Relaxed surfaces of Ta3Al2N (P4132)

Miller indices refer to the conventional cell with roughly a = 7.0 Å. A slab's termination, or an adsorbate's site, needn't be the most stable one. Unless it was free, the lattice is the bulk crystal's, which may come from another functional.

A (221) slab (32 Al, 16 N and 48 Ta atoms), relaxed in r2SCAN with the first 44 atoms held:
96
Lattice="9.9051 0 0 4.9526 14.8577 0 0 0 24.4904" pbc="T T F"
Ta 5.347 0.807 10.468
N 6.191 13.207 10.494
Ta 14.014 12.55 10.68
Al 2.476 1.529 10.872
Ta 2.082 4.371 10.892
Ta 11.143 9.342 10.919
Al 4.953 5.187 11.032
Al 3.18 7.073 10.952
Al 9.905 2.242 11.124
Ta 8.273 8.686 11.104
Ta 6.641 11.143 11.078
N 12.381 11.143 11.078
Ta 8.273 13.601 11.051
Al 8.133 0.356 11.204
Ta 11.143 12.944 11.237
Ta 7.035 3.058 11.264
Al 7.429 5.899 11.284
Ta 4.108 9.736 11.476
Ta 10.299 6.622 11.688
N 6.191 9.08 11.662
Al 4.249 2.946 12.119
Ta 5.741 14.445 12.245
N 9.905 14.445 12.245
Al 9.201 11.087 12.371
N 11.143 4.953 12.829
Ta 5.347 7.41 12.802
Ta 9.061 4.296 13.015
Al 12.381 8.133 13.207
Ta 11.987 10.975 13.227
Ta 6.191 1.088 13.253
Al 13.085 13.676 13.287
Ta 3.32 0.431 13.439
Ta 1.688 2.889 13.413
N 7.429 2.889 13.413
Ta 3.32 5.347 13.386
Al 4.953 11.791 13.367
Al 8.133 6.959 13.538
Al 9.905 8.845 13.458
Ta 6.191 4.69 13.572
Ta 7.035 9.661 13.598
Al 7.429 12.503 13.619
Ta 9.061 1.482 13.81
N 1.238 0.825 13.996
Ta 10.299 13.226 14.023
Al 9.102 4.466 7.553
N 6.137 6.522 8.285
Ta 10.165 9.019 8.322
Al 3.062 0.556 8.493
Al 7.413 9.744 8.455
N 2.587 4.496 8.612
Ta 4.148 5.899 8.564
Al 9.913 13.441 8.632
Ta 1.239 2.926 8.651
Al 3.07 8.569 8.67
Ta 7.051 12.648 8.686
Ta 6.639 4.585 8.835
Ta 8.199 6.966 8.785
Al 4.928 10.554 8.759
Ta 8.181 2.065 8.885
Ta 11.103 6.203 8.876
Al 12.5 14.09 8.884
Ta 11.979 11.217 9.011
N 6.184 2.504 9.241
Ta 4.201 3.154 9.261
Ta 0.43 0.048 9.421
Al 9.205 11.2 9.718
N 9.942 7.792 9.93
Ta 5.722 7.889 9.888
Al 9.209 4.47 10.066
Al 4.249 9.557 14.437
Ta 10.668 6.126 14.599
N 4.977 6.228 14.561
Al 4.254 2.824 14.776
N 11.15 11.539 15.174
Ta 5.436 13.956 15.153
Ta 9.087 10.883 15.319
Ta 7.037 2.839 15.481
Ta 6.17 7.791 15.591
Al 12.442 14.784 15.623
Al 9.876 3.473 15.737
Ta 3.244 7.067 15.685
Ta 11.609 9.489 15.728
Ta 13.234 12.014 15.694
Ta 2.069 1.39 15.8
Al 8.027 5.471 15.832
Al 4.968 0.585 15.878
Ta 9.107 8.112 15.934
N 7.552 9.498 15.899
Ta 6.18 11.101 15.867
Al 2.466 4.286 16.037
Al 8.127 13.513 16.008
Ta 5.23 4.996 16.168
N 11.095 7.527 16.159
N 5.028 12.607 16.581
Ta 10.734 12.827 16.696
Al 4.182 9.334 16.956

A (221) slab (32 Al, 16 N and 48 Ta atoms), relaxed in r2SCAN with the first 48 atoms held:
96
Lattice="9.9051 0 0 4.9526 14.8577 0 0 0 24.4904" pbc="T T F"
Al 9.102 4.466 6.303
N 6.137 6.522 7.035
Ta 10.165 9.019 7.072
Al 3.062 0.556 7.243
Al 7.413 9.744 7.205
Ta 4.148 5.899 7.314
Ta 1.239 2.926 7.401
N 2.587 4.496 7.362
Al 3.07 8.569 7.42
Ta 7.051 12.648 7.436
Al 9.913 13.441 7.382
Ta 8.199 6.966 7.535
Al 4.928 10.554 7.509
Ta 8.181 2.065 7.635
Ta 6.639 4.585 7.585
Ta 11.103 6.203 7.626
Al 12.5 14.09 7.634
Ta 11.979 11.217 7.761
N 6.184 2.504 7.991
Ta 4.201 3.154 8.011
Ta 0.43 0.048 8.171
Al 9.205 11.2 8.468
Ta 5.722 7.889 8.638
N 9.942 7.792 8.68
Al 9.209 4.47 8.816
Ta 5.347 0.807 9.218
N 6.191 13.207 9.244
Ta 14.014 12.55 9.43
Al 2.476 1.529 9.622
Ta 2.082 4.371 9.642
Al 3.18 7.073 9.702
Ta 11.143 9.342 9.669
Al 4.953 5.187 9.782
Ta 6.641 11.143 9.828
N 12.381 11.143 9.828
Ta 8.273 13.601 9.801
Al 9.905 2.242 9.874
Ta 8.273 8.686 9.854
Al 8.133 0.356 9.954
Ta 7.035 3.058 10.014
Al 7.429 5.899 10.034
Ta 11.143 12.944 9.987
Ta 4.108 9.736 10.226
Ta 10.299 6.622 10.438
N 6.191 9.08 10.412
Al 4.249 2.946 10.869
Ta 5.741 14.445 10.995
N 9.905 14.445 10.995
Al 9.196 11.102 11.103
N 11.137 4.949 11.585
Ta 5.342 7.427 11.574
Ta 9.065 4.29 11.776
Al 12.376 8.132 11.947
Ta 6.185 1.09 12.002
Ta 11.952 10.983 11.979
Al 4.963 11.797 12.1
Al 13.096 13.716 12.081
Ta 3.322 0.435 12.194
Ta 1.688 2.9 12.185
N 7.428 2.889 12.171
Ta 3.299 5.35 12.163
Al 9.873 8.855 12.185
Ta 6.191 4.699 12.289
Al 8.136 6.912 12.355
Ta 7.063 9.608 12.362
Al 7.438 12.501 12.427
Ta 9.08 1.497 12.609
N 1.241 0.845 12.726
Ta 10.326 13.257 12.769
Al 4.244 9.568 13.184
N 4.987 6.229 13.315
Ta 10.666 6.122 13.36
Al 4.253 2.833 13.523
N 11.149 11.557 13.931
Ta 5.45 13.963 13.899
Ta 9.095 10.888 14.069
Ta 7.031 2.855 14.231
Ta 3.245 7.081 14.431
Ta 6.165 7.795 14.363
Ta 13.237 12.025 14.442
Al 12.448 14.806 14.405
Al 9.876 3.479 14.508
Ta 11.608 9.501 14.478
Al 4.975 0.6 14.628
Ta 2.063 1.396 14.556
Al 8.018 5.467 14.63
Ta 6.182 11.098 14.612
Ta 9.103 8.121 14.683
N 7.556 9.505 14.669
Al 2.467 4.29 14.802
Al 8.14 13.527 14.779
Ta 5.225 5.002 14.915
N 11.096 7.538 14.895
N 5.035 12.607 15.323
Ta 10.741 12.842 15.451
Al 4.174 9.349 15.705

A (221) slab (32 Al, 16 N and 48 Ta atoms), relaxed in r2SCAN with the first 50 atoms held:
96
Lattice="9.9051 0 0 4.9526 14.8577 0 0 0 24.4904" pbc="T T F"
Al 4.182 9.334 6.285
Ta 10.734 12.827 6.545
N 5.028 12.607 6.66
Ta 5.23 4.996 7.072
N 11.095 7.527 7.082
Al 2.466 4.286 7.204
Al 8.127 13.513 7.233
Ta 9.107 8.112 7.306
N 7.552 9.498 7.341
Al 4.968 0.585 7.363
Ta 2.069 1.39 7.44
Al 8.027 5.471 7.409
Ta 6.18 11.101 7.374
Al 9.876 3.473 7.504
Ta 11.609 9.489 7.513
Ta 13.234 12.014 7.546
Ta 3.244 7.067 7.556
Ta 6.17 7.791 7.65
Al 12.442 14.784 7.617
Ta 7.037 2.839 7.76
Ta 9.087 10.883 7.921
N 11.15 11.539 8.066
Ta 5.436 13.956 8.087
Al 4.254 2.824 8.464
Ta 10.668 6.126 8.641
N 4.977 6.228 8.68
Al 4.249 9.557 8.803
N 1.238 0.825 9.244
Ta 10.299 13.226 9.218
Ta 9.061 1.482 9.43
Ta 7.035 9.661 9.642
Al 7.429 12.503 9.622
Ta 6.191 4.69 9.669
Al 8.133 6.959 9.702
Ta 3.32 0.431 9.801
Ta 1.688 2.889 9.828
N 7.429 2.889 9.828
Al 9.905 8.845 9.782
Ta 3.32 5.347 9.854
Al 4.953 11.791 9.874
Ta 6.191 1.088 9.987
Al 12.381 8.133 10.034
Ta 11.987 10.975 10.014
Al 13.085 13.676 9.954
Ta 9.061 4.296 10.226
N 11.143 4.953 10.412
Ta 5.347 7.41 10.438
Al 9.201 11.087 10.869
Ta 5.741 14.445 10.995
N 9.905 14.445 10.995
Al 4.245 2.925 11.11
Ta 10.297 6.607 11.576
N 6.19 9.082 11.585
Ta 4.112 9.739 11.756
Ta 7.004 3.056 11.949
Al 7.425 5.906 11.943
Ta 11.138 12.939 12.022
Al 8.118 0.32 12.083
Al 9.906 2.21 12.133
Al 4.919 5.185 12.172
Ta 8.258 8.684 12.151
Ta 6.637 11.145 12.169
N 12.373 11.126 12.158
Ta 8.28 13.598 12.206
Ta 11.135 9.339 12.274
Al 2.497 1.508 12.414
Ta 2.106 4.395 12.359
Al 3.179 7.12 12.358
Ta 14.021 12.526 12.597
N 6.182 13.202 12.727
Ta 5.425 0.793 12.852
Al 9.203 4.456 13.166
N 9.957 7.795 13.311
Ta 5.718 7.894 13.358
Al 9.201 11.19 13.516
Ta 0.444 0.038 13.825
N 6.183 2.512 14.003
Ta 4.201 3.157 13.979
Ta 11.973 11.197 14.224
Ta 8.164 2.042 14.347
Ta 6.636 4.583 14.391
Ta 11.097 6.192 14.381
Ta 8.201 6.953 14.445
Al 12.504 14.077 14.389
Al 4.927 10.544 14.49
Ta 1.25 2.92 14.588
N 2.587 4.492 14.643
Al 3.058 8.573 14.616
Ta 7.039 12.637 14.555
Al 9.917 13.411 14.632
Ta 4.145 5.896 14.675
Al 3.075 0.54 14.776
Al 7.412 9.74 14.794
N 6.134 6.516 14.942
Ta 10.159 9.012 14.91
Al 9.093 4.441 15.679

A (221) slab with H added as an adsorbate (32 Al, 1 H, 16 N and 48 Ta atoms), relaxed in r2SCAN with the first 50 atoms held:
97
Lattice="9.9051 0 0 4.9526 14.8577 0 0 0 24.4904" pbc="T T F"
Al 4.182 9.334 6.285
Ta 10.734 12.827 6.545
N 5.028 12.607 6.66
Ta 5.23 4.996 7.072
N 11.095 7.527 7.082
Al 2.466 4.286 7.204
Al 8.127 13.513 7.233
Ta 9.107 8.112 7.306
N 7.552 9.498 7.341
Al 4.968 0.585 7.363
Ta 2.069 1.39 7.44
Al 8.027 5.471 7.409
Ta 6.18 11.101 7.374
Al 9.876 3.473 7.504
Ta 11.609 9.489 7.513
Ta 13.234 12.014 7.546
Ta 3.244 7.067 7.556
Ta 6.17 7.791 7.65
Al 12.442 14.784 7.617
Ta 7.037 2.839 7.76
Ta 9.087 10.883 7.921
N 11.15 11.539 8.066
Ta 5.436 13.956 8.087
Al 4.254 2.824 8.464
Ta 10.668 6.126 8.641
N 4.977 6.228 8.68
Al 4.249 9.557 8.803
N 1.238 0.825 9.244
Ta 10.299 13.226 9.218
Ta 9.061 1.482 9.43
Ta 7.035 9.661 9.642
Al 7.429 12.503 9.622
Ta 6.191 4.69 9.669
Al 8.133 6.959 9.702
Ta 3.32 0.431 9.801
Ta 1.688 2.889 9.828
N 7.429 2.889 9.828
Al 9.905 8.845 9.782
Ta 3.32 5.347 9.854
Al 4.953 11.791 9.874
Ta 6.191 1.088 9.987
Al 12.381 8.133 10.034
Ta 11.987 10.975 10.014
Al 13.085 13.676 9.954
Ta 9.061 4.296 10.226
N 11.143 4.953 10.412
Ta 5.347 7.41 10.438
Al 9.201 11.087 10.869
Ta 5.741 14.445 10.995
N 9.905 14.445 10.995
Al 4.242 2.924 11.11
Ta 10.296 6.606 11.578
N 6.189 9.083 11.584
Ta 4.112 9.74 11.756
Ta 7.007 3.049 11.949
Al 7.424 5.904 11.942
Ta 11.138 12.938 12.019
Al 8.12 0.318 12.084
Al 9.905 2.213 12.122
Ta 8.257 8.685 12.147
Al 4.916 5.183 12.171
Ta 6.634 11.145 12.171
N 12.375 11.129 12.157
Ta 8.28 13.595 12.204
Ta 11.133 9.341 12.272
Al 2.49 1.508 12.415
Ta 2.099 4.393 12.356
Al 3.179 7.119 12.357
Ta 14.02 12.53 12.602
N 6.182 13.192 12.727
Ta 5.421 0.786 12.849
Al 9.202 4.451 13.165
N 9.957 7.797 13.308
Ta 5.713 7.898 13.359
Al 9.199 11.185 13.511
Ta 0.45 0.029 13.83
N 6.177 2.512 13.991
Ta 4.196 3.148 13.982
Ta 11.97 11.187 14.223
Ta 8.164 2.049 14.355
Ta 6.641 4.572 14.398
Ta 11.096 6.193 14.381
Ta 8.203 6.951 14.435
Al 12.483 14.064 14.377
Al 4.925 10.546 14.491
Ta 1.247 2.91 14.599
N 2.586 4.489 14.626
Al 3.058 8.565 14.621
Ta 7.056 12.641 14.558
Al 9.913 13.395 14.637
Ta 4.139 5.89 14.672
Al 3.102 0.529 14.764
Al 7.412 9.739 14.791
N 6.133 6.511 14.925
Ta 10.159 9.007 14.912
H 9.893 1.424 15.17
Al 9.091 4.482 15.681

A (221) slab with H added as an adsorbate (32 Al, 1 H, 16 N and 48 Ta atoms), relaxed in r2SCAN with the first 48 atoms held:
97
Lattice="9.9051 0 0 4.9526 14.8577 0 0 0 24.4904" pbc="T T F"
Al 9.102 4.466 6.303
N 6.137 6.522 7.035
Ta 10.165 9.019 7.072
Al 3.062 0.556 7.243
Al 7.413 9.744 7.205
Ta 4.148 5.899 7.314
Ta 1.239 2.926 7.401
N 2.587 4.496 7.362
Al 3.07 8.569 7.42
Ta 7.051 12.648 7.436
Al 9.913 13.441 7.382
Ta 8.199 6.966 7.535
Al 4.928 10.554 7.509
Ta 8.181 2.065 7.635
Ta 6.639 4.585 7.585
Ta 11.103 6.203 7.626
Al 12.5 14.09 7.634
Ta 11.979 11.217 7.761
N 6.184 2.504 7.991
Ta 4.201 3.154 8.011
Ta 0.43 0.048 8.171
Al 9.205 11.2 8.468
Ta 5.722 7.889 8.638
N 9.942 7.792 8.68
Al 9.209 4.47 8.816
Ta 5.347 0.807 9.218
N 6.191 13.207 9.244
Ta 14.014 12.55 9.43
Al 2.476 1.529 9.622
Ta 2.082 4.371 9.642
Al 3.18 7.073 9.702
Ta 11.143 9.342 9.669
Al 4.953 5.187 9.782
Ta 6.641 11.143 9.828
N 12.381 11.143 9.828
Ta 8.273 13.601 9.801
Al 9.905 2.242 9.874
Ta 8.273 8.686 9.854
Al 8.133 0.356 9.954
Ta 7.035 3.058 10.014
Al 7.429 5.899 10.034
Ta 11.143 12.944 9.987
Ta 4.108 9.736 10.226
Ta 10.299 6.622 10.438
N 6.191 9.08 10.412
Al 4.249 2.946 10.869
Ta 5.741 14.445 10.995
N 9.905 14.445 10.995
Al 9.196 11.104 11.102
N 11.137 4.946 11.585
Ta 5.342 7.428 11.573
Ta 9.062 4.288 11.776
Al 12.383 8.133 11.945
Ta 6.188 1.099 12.014
Ta 11.954 10.985 11.981
Al 4.962 11.798 12.101
Al 13.095 13.715 12.083
Ta 3.316 0.435 12.187
Ta 1.681 2.894 12.185
N 7.43 2.891 12.178
Ta 3.305 5.351 12.167
Al 9.881 8.861 12.184
Ta 6.189 4.698 12.298
Al 8.141 6.929 12.332
Ta 7.06 9.607 12.359
Al 7.436 12.499 12.425
Ta 9.066 1.493 12.608
N 1.228 0.843 12.734
Ta 10.322 13.256 12.767
Al 4.246 9.568 13.187
N 4.987 6.238 13.317
Ta 10.677 6.121 13.362
Al 4.235 2.823 13.508
N 11.148 11.559 13.927
Ta 5.449 13.96 13.901
Ta 9.094 10.887 14.068
Ta 7.017 2.856 14.272
Ta 3.262 7.08 14.429
Ta 6.169 7.791 14.367
Ta 13.238 12.021 14.444
Al 12.443 14.799 14.411
Al 9.878 3.475 14.506
Ta 11.613 9.508 14.485
Al 4.959 0.585 14.621
Ta 2.077 1.388 14.553
Al 8.067 5.5 14.554
Ta 6.184 11.1 14.609
Ta 9.108 8.123 14.679
N 7.556 9.5 14.665
Al 2.474 4.286 14.797
Al 8.134 13.516 14.779
Ta 5.26 4.974 14.923
N 11.099 7.547 14.879
N 5.036 12.603 15.326
Ta 10.74 12.834 15.453
Al 4.178 9.349 15.709
H 6.195 3.555 15.875

A (221) slab with N added as an adsorbate (32 Al, 17 N and 48 Ta atoms), relaxed in r2SCAN with the first 50 atoms held:
97
Lattice="9.9051 0 0 4.9526 14.8577 0 0 0 24.4904" pbc="T T F"
Al 4.182 9.334 6.285
Ta 10.734 12.827 6.545
N 5.028 12.607 6.66
Ta 5.23 4.996 7.072
N 11.095 7.527 7.082
Al 2.466 4.286 7.204
Al 8.127 13.513 7.233
Ta 9.107 8.112 7.306
N 7.552 9.498 7.341
Al 4.968 0.585 7.363
Ta 2.069 1.39 7.44
Al 8.027 5.471 7.409
Ta 6.18 11.101 7.374
Al 9.876 3.473 7.504
Ta 11.609 9.489 7.513
Ta 13.234 12.014 7.546
Ta 3.244 7.067 7.556
Ta 6.17 7.791 7.65
Al 12.442 14.784 7.617
Ta 7.037 2.839 7.76
Ta 9.087 10.883 7.921
N 11.15 11.539 8.066
Ta 5.436 13.956 8.087
Al 4.254 2.824 8.464
Ta 10.668 6.126 8.641
N 4.977 6.228 8.68
Al 4.249 9.557 8.803
N 1.238 0.825 9.244
Ta 10.299 13.226 9.218
Ta 9.061 1.482 9.43
Ta 7.035 9.661 9.642
Al 7.429 12.503 9.622
Ta 6.191 4.69 9.669
Al 8.133 6.959 9.702
Ta 3.32 0.431 9.801
Ta 1.688 2.889 9.828
N 7.429 2.889 9.828
Al 9.905 8.845 9.782
Ta 3.32 5.347 9.854
Al 4.953 11.791 9.874
Ta 6.191 1.088 9.987
Al 12.381 8.133 10.034
Ta 11.987 10.975 10.014
Al 13.085 13.676 9.954
Ta 9.061 4.296 10.226
N 11.143 4.953 10.412
Ta 5.347 7.41 10.438
Al 9.201 11.087 10.869
Ta 5.741 14.445 10.995
N 9.905 14.445 10.995
Al 4.245 2.919 11.113
Ta 10.301 6.608 11.567
N 6.19 9.086 11.58
Ta 4.11 9.744 11.753
Al 7.424 5.906 11.942
Ta 6.994 3.065 11.955
Ta 11.138 12.94 12.005
Al 8.134 0.327 12.08
Al 9.91 2.228 12.093
Ta 8.256 8.689 12.142
Al 4.92 5.167 12.176
Ta 6.633 11.146 12.162
N 12.369 11.127 12.156
Ta 8.277 13.597 12.194
Ta 11.135 9.332 12.272
Al 2.485 1.516 12.418
Ta 2.116 4.4 12.357
Al 3.188 7.114 12.358
Ta 14.017 12.531 12.59
N 6.176 13.194 12.746
Ta 5.43 0.791 12.855
Al 9.201 4.454 13.166
N 9.945 7.798 13.3
Ta 5.708 7.928 13.358
Al 9.201 11.18 13.497
Ta 0.471 0.067 13.906
N 6.175 2.514 14.019
Ta 4.189 3.146 13.997
Ta 11.981 11.192 14.218
Al 12.409 14.034 14.321
Ta 8.22 2.043 14.368
Ta 6.653 4.55 14.432
Ta 11.115 6.214 14.357
Ta 8.199 6.962 14.42
Al 4.925 10.552 14.487
Ta 7.08 12.662 14.549
Ta 1.2 2.906 14.599
Al 3.058 8.568 14.618
Al 9.912 13.362 14.642
Al 3.21 0.486 14.72
N 2.596 4.494 14.669
Ta 4.146 5.882 14.667
Al 7.412 9.752 14.792
N 6.143 6.519 14.873
Ta 10.16 9.021 14.905
N 9.902 1.423 15.299
Al 9.103 4.671 15.688

A (221) slab with N added as an adsorbate (32 Al, 17 N and 48 Ta atoms), relaxed in r2SCAN with the first 48 atoms held:
97
Lattice="9.9051 0 0 4.9526 14.8577 0 0 0 24.4904" pbc="T T F"
Al 9.102 4.466 6.303
N 6.137 6.522 7.035
Ta 10.165 9.019 7.072
Al 3.062 0.556 7.243
Al 7.413 9.744 7.205
Ta 4.148 5.899 7.314
Ta 1.239 2.926 7.401
N 2.587 4.496 7.362
Al 3.07 8.569 7.42
Ta 7.051 12.648 7.436
Al 9.913 13.441 7.382
Ta 8.199 6.966 7.535
Al 4.928 10.554 7.509
Ta 8.181 2.065 7.635
Ta 6.639 4.585 7.585
Ta 11.103 6.203 7.626
Al 12.5 14.09 7.634
Ta 11.979 11.217 7.761
N 6.184 2.504 7.991
Ta 4.201 3.154 8.011
Ta 0.43 0.048 8.171
Al 9.205 11.2 8.468
Ta 5.722 7.889 8.638
N 9.942 7.792 8.68
Al 9.209 4.47 8.816
Ta 5.347 0.807 9.218
N 6.191 13.207 9.244
Ta 14.014 12.55 9.43
Al 2.476 1.529 9.622
Ta 2.082 4.371 9.642
Al 3.18 7.073 9.702
Ta 11.143 9.342 9.669
Al 4.953 5.187 9.782
Ta 6.641 11.143 9.828
N 12.381 11.143 9.828
Ta 8.273 13.601 9.801
Al 9.905 2.242 9.874
Ta 8.273 8.686 9.854
Al 8.133 0.356 9.954
Ta 7.035 3.058 10.014
Al 7.429 5.899 10.034
Ta 11.143 12.944 9.987
Ta 4.108 9.736 10.226
Ta 10.299 6.622 10.438
N 6.191 9.08 10.412
Al 4.249 2.946 10.869
Ta 5.741 14.445 10.995
N 9.905 14.445 10.995
Al 9.193 11.103 11.1
N 11.126 4.949 11.586
Ta 5.341 7.425 11.57
Ta 9.05 4.279 11.795
Al 12.363 8.139 11.942
Ta 6.19 1.093 11.998
Ta 11.945 10.987 11.981
Al 4.958 11.798 12.096
Al 13.094 13.713 12.081
Ta 3.329 0.439 12.183
Ta 1.69 2.905 12.173
N 7.442 2.861 12.17
Ta 3.286 5.366 12.158
Al 9.86 8.856 12.185
Ta 6.181 4.688 12.332
Al 8.126 6.893 12.375
Ta 7.06 9.606 12.354
Al 7.432 12.499 12.423
Ta 9.098 1.472 12.609
N 1.257 0.836 12.726
Ta 10.318 13.262 12.767
Al 4.229 9.573 13.18
N 4.94 6.247 13.304
Ta 10.645 6.088 13.385
Al 4.25 2.836 13.52
N 11.133 11.568 13.928
Ta 5.444 13.955 13.899
Ta 9.079 10.889 14.07
Ta 7.098 2.857 14.294
Ta 3.223 7.116 14.424
Ta 6.139 7.809 14.36
Ta 13.225 12.027 14.442
Al 12.445 14.805 14.409
Ta 2.089 1.391 14.542
Al 9.96 3.449 14.469
Ta 11.592 9.522 14.491
Al 4.971 0.595 14.617
Ta 6.169 11.1 14.603
Al 8.026 5.51 14.735
Ta 9.085 8.118 14.679
N 7.542 9.504 14.667
Al 2.504 4.297 14.828
Al 8.134 13.518 14.777
N 11.085 7.547 14.863
Ta 5.288 5.057 14.986
N 5.028 12.603 15.324
Ta 10.737 12.854 15.452
N 6.842 4.176 15.743
Al 4.154 9.364 15.701

A (111) slab (24 Al, 12 N and 36 Ta atoms), relaxed in r2SCAN with the first 36 atoms held:
72
Lattice="9.9051 0 0 4.9526 8.5781 0 0 0 26.5952" pbc="T T F"
Al 0 0 6.227
Ta 7.089 0.754 6.734
Ta 2.061 2.062 6.734
Ta 5.708 5.762 6.734
Al 4.953 2.859 6.806
N 9.905 5.719 6.895
Al 4.247 0.401 7.262
Al 7.434 3.478 7.262
Al 3.176 4.699 7.262
Ta 10.382 4.084 7.956
Ta 8.251 6.123 7.956
Ta 11.082 6.949 7.956
N 7.459 0.022 8.61
Ta 9.076 1.481 8.563
N 1.242 2.107 8.61
N 6.156 6.449 8.61
Ta 13.989 7.12 8.563
Ta 6.65 8.555 8.563
Ta 6.182 1.686 9.236
Ta 3.321 2.381 9.236
Ta 5.354 4.511 9.236
Al 8.133 3.883 9.808
Al 12.381 5.102 9.808
Al 9.201 8.172 9.808
Al 9.905 5.719 10.244
N 4.953 2.859 10.601
Ta 10.693 2.859 10.601
Ta 7.035 6.466 10.601
Ta 11.987 7.831 10.601
Al 0 0 10.957
Al 2.476 0.617 11.393
Al 8.133 1.836 11.393
Al 4.249 6.125 11.393
Ta 5.347 1.202 11.979
Ta 3.32 3.347 11.979
Ta 6.191 4.029 11.979
N 11.133 3.564 12.619
Ta 9.061 4.258 12.616
N 7.425 5.733 12.619
Ta 11.592 5.717 12.616
Ta 9.063 7.18 12.616
N 11.158 7.859 12.619
Ta 10.284 1.645 13.31
Ta 6.188 7.428 13.31
Ta 13.244 8.083 13.31
Al 3.17 1.024 13.865
Al 7.433 2.234 13.865
Al 4.254 5.32 13.865
Al 4.953 2.859 14.254
Ta 5.752 0.033 14.621
Ta 2.105 3.58 14.621
Ta 7 4.965 14.621
N 0 0 14.761
Al 9.905 5.719 15.029
Al 9.193 3.284 15.436
Al 12.37 6.319 15.436
Al 8.153 7.553 15.436
Ta 8.21 0.398 16.148
Ta 1.192 1.269 16.148
Ta 5.455 6.911 16.148
Ta 4.035 1.48 16.525
Ta 6.606 2.755 16.525
Ta 4.216 4.343 16.525
N 6.086 0.756 16.749
N 2.564 2.929 16.749
N 6.208 4.893 16.749
Ta 11.159 4.403 17.194
Ta 8.139 5.291 17.194
Ta 10.418 7.463 17.194
Al 9.08 2.642 17.866
Al 12.983 6.543 17.866
Al 7.653 7.972 17.866

A (111) slab (24 Al, 12 N and 36 Ta atoms), relaxed in r2SCAN with the first 36 atoms held:
72
Lattice="9.9051 0 0 4.9526 8.5781 0 0 0 26.5952" pbc="T T F"
Al 9.083 2.637 6.239
Al 12.985 6.548 6.239
Al 7.648 7.971 6.239
Ta 11.16 4.403 6.903
Ta 8.138 5.289 6.903
Ta 10.417 7.463 6.903
N 6.087 0.755 7.345
N 2.563 2.929 7.345
N 6.208 4.894 7.345
Ta 4.03 1.478 7.57
Ta 6.61 2.751 7.57
Ta 4.218 4.349 7.57
Ta 8.218 0.4 7.973
Ta 1.19 1.261 7.973
Ta 5.449 6.917 7.973
Al 9.193 3.279 8.669
Al 12.374 6.322 8.669
Al 8.148 7.555 8.669
Al 9.905 5.719 9.064
N 0 0 9.382
Ta 5.752 0.036 9.472
Ta 2.108 3.579 9.472
Ta 6.998 4.963 9.472
Al 4.953 2.859 9.808
Al 3.18 1.023 10.244
Al 7.429 2.243 10.244
Al 4.249 5.312 10.244
Ta 10.299 1.657 10.829
Ta 6.191 7.408 10.829
Ta 13.226 8.091 10.829
N 11.143 3.574 11.473
Ta 9.061 4.257 11.473
N 7.429 5.719 11.473
Ta 11.593 5.719 11.473
Ta 9.061 7.181 11.473
N 11.143 7.863 11.473
Ta 5.34 1.202 12.128
Ta 3.324 3.353 12.128
Ta 6.194 4.023 12.128
Al 2.484 0.615 12.703
Al 8.131 1.844 12.703
Al 4.243 6.12 12.703
Al 0 0 13.146
N 4.953 2.859 13.502
Ta 10.705 2.851 13.495
Ta 7.022 6.46 13.495
Ta 11.989 7.845 13.495
Al 9.905 5.719 13.842
Al 8.133 3.871 14.336
Al 12.392 5.108 14.336
Al 9.191 8.178 14.336
Ta 6.184 1.689 14.868
Ta 3.323 2.378 14.868
Ta 5.351 4.511 14.868
N 7.459 0.025 15.493
Ta 9.079 1.48 15.542
N 1.245 2.106 15.493
N 6.154 6.447 15.493
Ta 13.989 7.123 15.542
Ta 6.647 8.554 15.542
Ta 10.385 4.084 16.146
Ta 8.249 6.12 16.146
Ta 11.081 6.952 16.146
Al 4.245 0.4 16.863
Al 7.436 3.476 16.863
Al 3.176 4.702 16.863
N 9.905 5.719 17.204
Al 4.953 2.859 17.295
Ta 7.088 0.752 17.371
Ta 2.06 2.063 17.371
Ta 5.71 5.763 17.371
Al 0 0 17.88

A (111) slab with H added as an adsorbate (24 Al, 1 H, 12 N and 36 Ta atoms), relaxed in r2SCAN with the first 36 atoms held:
73
Lattice="9.9051 0 0 4.9526 8.5781 0 0 0 26.5952" pbc="T T F"
Al 0 0 6.227
Ta 7.089 0.754 6.734
Ta 2.061 2.062 6.734
Ta 5.708 5.762 6.734
Al 4.953 2.859 6.806
N 9.905 5.719 6.895
Al 4.247 0.401 7.262
Al 7.434 3.478 7.262
Al 3.176 4.699 7.262
Ta 10.382 4.084 7.956
Ta 8.251 6.123 7.956
Ta 11.082 6.949 7.956
N 7.459 0.022 8.61
Ta 9.076 1.481 8.563
N 1.242 2.107 8.61
N 6.156 6.449 8.61
Ta 13.989 7.12 8.563
Ta 6.65 8.555 8.563
Ta 6.182 1.686 9.236
Ta 3.321 2.381 9.236
Ta 5.354 4.511 9.236
Al 8.133 3.883 9.808
Al 12.381 5.102 9.808
Al 9.201 8.172 9.808
Al 9.905 5.719 10.244
N 4.953 2.859 10.601
Ta 10.693 2.859 10.601
Ta 7.035 6.466 10.601
Ta 11.987 7.831 10.601
Al 0 0 10.957
Al 2.476 0.617 11.393
Al 8.133 1.836 11.393
Al 4.249 6.125 11.393
Ta 5.347 1.202 11.979
Ta 3.32 3.347 11.979
Ta 6.191 4.029 11.979
N 11.135 3.563 12.615
Ta 9.06 4.254 12.617
N 7.424 5.732 12.616
Ta 11.596 5.719 12.616
Ta 9.06 7.183 12.617
N 11.157 7.861 12.615
Ta 10.282 1.645 13.312
Ta 6.189 7.429 13.312
Ta 13.244 8.082 13.312
Al 3.169 1.024 13.867
Al 7.434 2.233 13.867
Al 4.254 5.321 13.867
Al 4.952 2.859 14.258
Ta 5.749 0.025 14.622
Ta 2.1 3.587 14.622
Ta 7.008 4.966 14.622
N 0 0 14.764
Al 9.905 5.719 15.007
Al 9.191 3.288 15.436
Al 12.367 6.316 15.436
Al 8.157 7.552 15.436
Ta 8.204 0.402 16.141
Ta 1.198 1.272 16.141
Ta 5.454 6.904 16.141
Ta 4.039 1.471 16.538
Ta 6.611 2.763 16.539
Ta 4.207 4.344 16.539
N 6.084 0.756 16.73
N 2.565 2.931 16.73
N 6.208 4.891 16.73
Ta 11.152 4.424 17.195
Ta 8.161 5.286 17.194
Ta 10.402 7.445 17.193
Al 9.08 2.59 17.851
Al 13.027 6.569 17.852
Al 7.608 7.998 17.851
H 9.905 5.718 18.137
